Crystal record: Mn2Rh3As (P-3m1)

Mn2Rh3As was modelled from Mn2Rh3Sb (P-3m1; itself a constructed crystal) by replacing Sb by As.

Structure relaxed by PBEsol in the program VASP. Relaxed separately: the machine-learned potential PET-OMat-S, r2SCAN (GPAW) and TM (VASP).

Computing times, on virtual CPUs of a shared Intel Xeon server
Method | k-points | One run
PBEsol (VASP) | 9×9×7 | not given
r2SCAN (GPAW) | 9×9×7 | 4.6 min on 8 CPUs
TM (VASP) | 9×9×7 | not given
PET-OMat-S | n/a | under 1 s on 1 CPU
PBEsol+DMFT (w2dynamics) | 12×12×8 | not given
One run is the wall time to compute the 6-atom cell from scratch, at fixed geometry with those k-points, plus any analysis of its bands, orbitals and charges, which differs between methods. DMFT's k-points and times are for primitive cells, which can have fewer atoms, and one run covers its bands and all the iterations of its loop.

The formation energy's elemental references include antiferromagnetic fcc Mn. TM is Tao and Mo's meta-GGA, which comes from an expansion of the density matrix. The density of states is a broadened average over interpolated bands, and can be 20% or more from the value at the Fermi level itself. Bulk Mn2Rh3As was computed with parallel spins. At its relaxed geometry under PBEsol, one antiparallel start ends within 15 meV per magnetic atom, so the true order is left open.

Trigonal, P-3m1 (No. 164), with a = 4.255 Å, c = 5.233 Å
Mn 2d (1/3, 2/3, 0.157)
Rh 1a (0, 0, 0), 2d (2/3, 1/3, 0.341)
As 1b (0, 0, 1/2)

At 0 K, PET-OMat-S finds no imaginary vibration in a supercell of 48 atoms.

Property | Method and value
Formation energy (eV/atom) | PBEsol gives −0.204, PET-OMat-S gives −0.259, r2SCAN gives −0.445, TM gives −0.337
Spin moment per atom (μB) | PBEsol gives 1.58, r2SCAN gives 1.67, TM gives 1.65
Volume per atom (Å³) | PBEsol gives 13.68, PET-OMat-S gives 14.26, r2SCAN gives 14.26, TM gives 13.78
Bulk modulus (GPa) | PET-OMat-S gives 162
Density of states at E_F (states/eV per atom) | PBEsol gives 0.70, r2SCAN gives 0.30, TM gives 0.47

It has no band gap in PBEsol, and the states at the Fermi level are mainly Rh d and Mn d. Dynamical mean-field theory (PBEsol+DMFT in w2dynamics; U = 6 eV and J = 0.76 eV on Mn d; U = 4.5 eV and J = 0.67 eV on Rh d; a static U of 2 eV on As p) describes the paramagnet at 600 K. Such results depend on U and J, and some true Mott insulators stay metals. The paramagnet is a bad metal, in which d electrons of Mn scatter too strongly to form quasiparticles, so it has no mass enhancement. It has unscreened d moments of up to 3.9 μB.